Relaxed surfaces of Be3Mn (P63/mmc)

Miller indices refer to the conventional cell with roughly a = 4.6 Å, c = 3.7 Å. A slab's termination, or an adsorbate's site, needn't be the most stable one. Unless it was free, the lattice is the bulk crystal's, which may come from another functional.

A (0001) slab (18 Be and 6 Mn atoms, net moment 16.3 μB), relaxed in r2SCAN:
24
Lattice="4.7455 0 0 -2.3727 4.1097 0 0 0 23.5001" pbc="T T F"
Mn 2.373 1.37 7.107
Be 0 1.274 7.152
Be -1.27 3.473 7.152
Be 1.27 3.473 7.152
Mn 0 2.74 8.919
Be 1.135 0.656 8.992
Be 3.61 0.656 8.992
Be 2.373 2.799 8.992
Be 0 1.332 10.824
Mn 2.373 1.37 10.809
Be -1.219 3.444 10.824
Be 1.219 3.444 10.824
Be 1.154 0.666 12.676
Be 3.592 0.666 12.676
Mn 0 2.74 12.692
Be 2.373 2.778 12.676
Be 0 1.311 14.508
Be -1.237 3.454 14.508
Be 1.237 3.454 14.508
Mn 2.373 1.37 14.581
Be 1.103 0.637 16.348
Be 3.642 0.637 16.348
Be 2.373 2.836 16.348
Mn 0 2.74 16.393

A (20-21) slab (36 Be and 12 Mn atoms, net moment 34.4 μB), relaxed in r2SCAN:
48
Lattice="4.7455 0 0 2.3727 8.4437 0 0 0 23.6465" pbc="T T F"
Mn 2.373 0.001 6.993
Be 4.745 0.221 7.291
Be 3.571 4.342 7.294
Be 5.92 4.342 7.294
Mn 2.373 6.364 7.281
Be 1.144 2.073 7.532
Be 3.601 2.073 7.532
Be 4.745 6.15 7.586
Be 4.745 3.433 8.878
Mn 2.373 3.326 8.973
Be 3.565 7.57 8.956
Be 5.926 7.57 8.956
Be 2.373 1.041 9.264
Be 3.553 5.337 9.275
Be 5.938 5.337 9.275
Mn 4.745 1.116 9.376
Be 4.745 6.629 10.652
Be 1.256 2.359 10.812
Be 3.489 2.359 10.812
Mn 2.373 6.62 10.845
Be 1.256 0.104 11.034
Be 3.49 0.104 11.034
Be 2.373 4.3 11.086
Mn 4.745 4.304 11.105
Mn 4.745 1.361 12.542
Be 2.373 1.365 12.56
Be 3.49 5.56 12.612
Be 6.001 5.56 12.612
Be 1.256 3.306 12.834
Be 3.489 3.306 12.834
Mn 4.745 7.488 12.802
Be 2.373 7.48 12.994
Mn 4.745 4.549 14.271
Be 1.192 0.327 14.372
Be 3.553 0.327 14.372
Be 2.373 4.624 14.383
Mn 2.373 2.339 14.674
Be 3.553 6.539 14.69
Be 5.938 6.539 14.69
Be 4.745 2.232 14.769
Be 1.144 3.592 16.114
Be 3.601 3.592 16.114
Be 2.373 7.958 16.061
Be 1.175 1.323 16.353
Be 3.571 1.323 16.353
Be 4.745 5.444 16.356
Mn 4.745 7.745 16.365
Mn 2.373 5.664 16.654
